Relaxed structures: Cmcm ZrSi2(021) on Cmc21 BaZnF4(010)

3 cells of ZrSi2(021) on 4 of BaZnF4(010), with [3-12] along [20-1]; the film is strained by +4.4% and +2.0% in the plane and −1.5% along its normal. The learned potential PET-MAD placed the film on the substrate, for up to three pairs of terminations. DFT then relaxed up to 6 Å on each side of the interface, with the rest of the substrate held and the rest of the film rigid, and the same atoms of each slab alone.

The interface (24 Ba, 96 F, 48 Si, 24 Zn and 24 Zr atoms), relaxed in r2SCAN+rVV10:
216
Lattice="8.4256 5.7647 0 -8.4256 5.7647 0 0 0 48" pbc="T T F"
F -6.321 4.337 7.215
F -2.109 4.337 7.215
F 2.104 4.337 7.215
F 6.317 4.337 7.215
F -2.107 1.526 7.643
F 2.106 1.526 7.643
F -2.106 7.291 7.643
F 2.106 7.291 7.643
Ba -4.216 2.943 8.155
Ba -0.003 2.943 8.155
Ba 4.21 2.943 8.155
Ba -0.003 8.707 8.155
Zn -6.32 5.641 8.653
Zn -2.107 5.641 8.653
Zn 2.106 5.641 8.653
Zn 6.319 5.641 8.653
F -4.212 5.594 8.908
F 0.001 5.594 8.908
F 4.214 5.594 8.908
F 0.001 11.359 8.908
F -2.105 3.821 9.739
F 2.108 3.821 9.739
F -2.105 9.586 9.739
F 2.108 9.586 9.739
F -6.318 6.627 10.402
F -2.105 6.627 10.402
F 2.107 6.627 10.402
F 6.32 6.627 10.402
F 0.001 2.649 11.142
F -4.212 8.413 11.142
F 0.001 8.413 11.142
F 4.214 8.413 11.142
Zn -2.106 2.677 11.337
Zn 2.106 2.677 11.337
Zn -2.106 8.441 11.337
Zn 2.106 8.441 11.337
Ba -4.213 5.754 12.118
Ba 0 5.754 12.118
Ba 4.213 5.754 12.118
Ba 0 11.519 12.118
F -2.106 4.236 12.507
F 2.106 4.236 12.507
F -2.106 10.001 12.507
F 2.106 10.001 12.507
F -2.106 1.475 12.911
F 2.106 1.475 12.911
F -2.106 7.24 12.911
F 2.106 7.24 12.911
F -4.213 4.358 14.339
F 0 4.358 14.339
F 4.213 4.358 14.339
F 0 10.122 14.339
F 0 1.354 14.743
F -4.213 7.119 14.743
F 0 7.119 14.743
F 4.213 7.119 14.743
Ba -2.106 2.872 15.132
Ba 2.106 2.872 15.132
Ba -2.106 8.636 15.132
Ba 2.106 8.636 15.132
Zn -4.213 5.557 15.925
Zn 0 5.557 15.925
Zn 4.213 5.557 15.925
Zn 0 11.321 15.925
F -6.319 5.519 16.098
F -2.106 5.519 16.098
F 2.106 5.519 16.098
F 6.319 5.519 16.098
F -4.213 3.696 16.807
F 0 3.696 16.807
F 4.213 3.696 16.807
F 0 9.46 16.807
F 0 0.813 17.606
F -4.213 6.578 17.606
F 0 6.578 17.606
F 4.213 6.578 17.606
F -2.106 2.636 18.315
F 2.106 2.636 18.315
F -2.106 8.401 18.315
F 2.106 8.401 18.315
Zn 0 2.674 18.488
Zn -4.213 8.439 18.488
Zn 0 8.439 18.488
Zn 4.213 8.439 18.488
Ba -6.319 5.754 19.281
Ba -2.106 5.754 19.281
Ba 2.106 5.754 19.281
Ba 6.319 5.754 19.281
F -4.213 4.236 19.67
F 0 4.236 19.67
F 4.213 4.236 19.67
F 0 10.001 19.67
F 0 1.475 20.075
F -4.213 7.24 20.075
F 0 7.24 20.075
F 4.213 7.24 20.075
F -6.319 4.358 21.502
F -2.106 4.358 21.502
F 2.106 4.358 21.502
F 6.319 4.358 21.502
F -6.319 7.119 21.906
F -2.106 7.119 21.906
F 2.106 7.119 21.906
F 6.319 7.119 21.906
Ba -0.011 2.864 22.322
Ba -4.216 8.621 22.324
Ba 0 8.639 22.309
Ba 4.219 8.625 22.335
Zn 2.129 5.561 23.047
Zn -6.3 5.555 23.075
Zn -2.139 5.583 23.094
Zn 6.307 5.552 23.074
F -4.198 5.537 23.244
F 4.216 5.508 23.233
F -0.024 5.58 23.245
F -0.007 11.31 23.276
F -2.111 9.493 23.994
F 2.075 9.488 23.971
F -2.069 3.823 24.064
F 2.085 3.8 24.056
F -6.278 6.738 24.639
F 2.142 6.717 24.632
F 6.274 6.766 24.623
F -2.16 6.67 24.831
F -0.011 2.726 25.495
F -0.052 8.378 25.459
F 4.212 8.53 25.505
F -4.19 8.428 25.563
Zn 2.083 8.504 25.72
Zn 2.137 2.705 25.762
Zn -2.145 2.758 25.789
Zn -2.101 8.491 25.776
Ba 0.062 5.66 26.036
Ba -0.036 0.055 26.138
Ba 4.182 5.799 26.251
Ba -4.224 5.78 26.444
F -6.37 4.439 26.592
F 6.287 4.42 26.654
F 2.115 4.333 26.791
F -2.053 4.398 26.829
F -6.366 7.126 27.161
F 2.069 7.234 27.159
F 6.257 7.158 27.178
F -2.103 7.51 27.591
Si -0.012 2.251 29.199
Si -0.009 9.862 29.166
Si 0.042 5.975 29.264
Si -4.601 4.155 29.563
Si 3.837 5.985 29.647
Si -4.664 7.993 29.652
Zr -1.899 7.9 29.828
Zr -1.852 4.109 30.228
Zr 6.581 6.08 30.187
Zr -6.72 6.045 30.418
Zr 1.684 7.949 30.389
Zr 1.745 4.113 30.458
Si 4.599 4.108 31.031
Si -3.876 6.039 30.986
Si 4.529 7.976 30.955
Si -0.313 9.858 31.435
Si -0.268 2.204 31.477
Si -0.329 6.061 31.495
Si 1.928 9.882 32.348
Si 1.946 2.19 32.377
Si 1.928 6.047 32.369
Si 5.423 6.047 32.744
Si -3.006 7.958 32.707
Si -3.01 4.114 32.752
Zr -0.243 0.262 33.393
Zr -0.242 4.125 33.41
Zr -0.249 7.973 33.405
Zr 3.473 4.115 33.681
Zr -4.958 6.041 33.675
Zr 3.446 7.965 33.671
Si -2.192 2.198 34.334
Si -2.192 6.041 34.334
Si -2.192 9.884 34.334
Si 1.304 2.2 34.689
Si 1.304 6.043 34.689
Si 1.304 9.886 34.689
Si -4.878 4.12 35.62
Si 3.548 6.041 35.62
Si -4.878 7.963 35.62
Si -1.381 4.122 35.974
Si 7.045 6.043 35.974
Si -1.381 7.965 35.974
Zr 1.385 4.118 36.627
Zr -7.041 6.04 36.627
Zr 1.385 7.961 36.627
Zr 5.085 4.12 36.881
Zr -3.341 6.042 36.881
Zr 5.085 7.963 36.881
Si -0.581 2.197 37.525
Si -0.58 6.04 37.525
Si -0.58 9.883 37.525
Si 2.9 2.198 37.959
Si -5.526 4.12 37.959
Si 2.9 6.041 37.959
Si -3.297 4.12 38.86
Si 5.128 6.042 38.86
Si -3.297 7.963 38.86
Si 0.299 0.277 39.278
Si 0.299 4.12 39.278
Si 0.299 7.963 39.278
Zr 3.111 4.117 39.93
Zr -5.315 6.038 39.93
Zr 3.111 7.96 39.93
Zr -1.701 2.198 40.097
Zr -1.701 6.041 40.097
Zr -1.701 9.884 40.097
Si 1.005 2.198 40.673
Si 1.005 6.041 40.673
Si 1.005 9.884 40.673
Si -3.477 4.121 41.16
Si 4.949 6.043 41.16
Si -3.477 7.964 41.16

The strained slab of Cmcm ZrSi2(021) alone (48 Si and 24 Zr atoms), relaxed in r2SCAN+rVV10:
72
Lattice="8.4256 5.7647 0 -8.4256 5.7647 0 0 0 25.6" pbc="T T F"
Si 0.12 2.342 6.793
Si 0.121 6.186 6.793
Si 0.121 10.029 6.793
Si -4.4 4.263 7.221
Si 4.026 6.185 7.221
Si -4.4 8.107 7.221
Zr -1.682 4.264 7.865
Zr 6.744 6.186 7.865
Zr -1.682 8.107 7.865
Zr 1.883 4.264 8.047
Zr -6.542 6.185 8.047
Zr 1.883 8.107 8.047
Si 4.723 4.263 8.652
Si -3.702 6.185 8.652
Si 4.723 8.107 8.652
Si -0.073 2.343 9.093
Si -0.073 6.186 9.093
Si -0.073 10.029 9.093
Si 2.143 2.342 9.997
Si 2.143 6.186 9.997
Si 2.143 10.029 9.997
Si -2.836 4.265 10.401
Si 5.59 6.186 10.402
Si -2.836 8.108 10.402
Zr -0.06 0.421 11.05
Zr -0.06 4.264 11.05
Zr -0.06 8.107 11.05
Zr 3.632 4.264 11.334
Zr -4.794 6.185 11.334
Zr 3.632 8.107 11.334
Si -2.015 2.342 11.983
Si -2.015 6.185 11.983
Si -2.015 10.028 11.983
Si 1.481 2.343 12.338
Si 1.481 6.187 12.338
Si 1.481 10.03 12.338
Si -4.701 4.263 13.269
Si 3.724 6.185 13.269
Si -4.701 8.107 13.269
Si -1.204 4.266 13.623
Si 7.222 6.187 13.623
Si -1.204 8.109 13.623
Zr 1.561 4.262 14.276
Zr -6.864 6.184 14.276
Zr 1.561 8.105 14.276
Zr -3.164 2.342 14.53
Zr 5.262 4.264 14.53
Zr -3.164 6.185 14.53
Si -0.404 2.341 15.174
Si -0.404 6.184 15.174
Si -0.404 10.027 15.174
Si 3.077 2.342 15.608
Si -5.349 4.263 15.608
Si 3.077 6.185 15.608
Si -3.121 4.264 16.509
Si 5.305 6.186 16.509
Si -3.121 8.107 16.509
Si 0.476 0.421 16.927
Si 0.476 4.264 16.927
Si 0.476 8.107 16.927
Zr 3.288 4.261 17.579
Zr -5.138 6.182 17.579
Zr 3.287 8.104 17.579
Zr -1.525 2.342 17.746
Zr -1.524 6.185 17.746
Zr -1.525 10.028 17.746
Si 1.182 2.342 18.322
Si 1.182 6.185 18.322
Si 1.182 10.028 18.322
Si -3.3 4.265 18.809
Si 5.126 6.186 18.809
Si -3.3 8.108 18.809
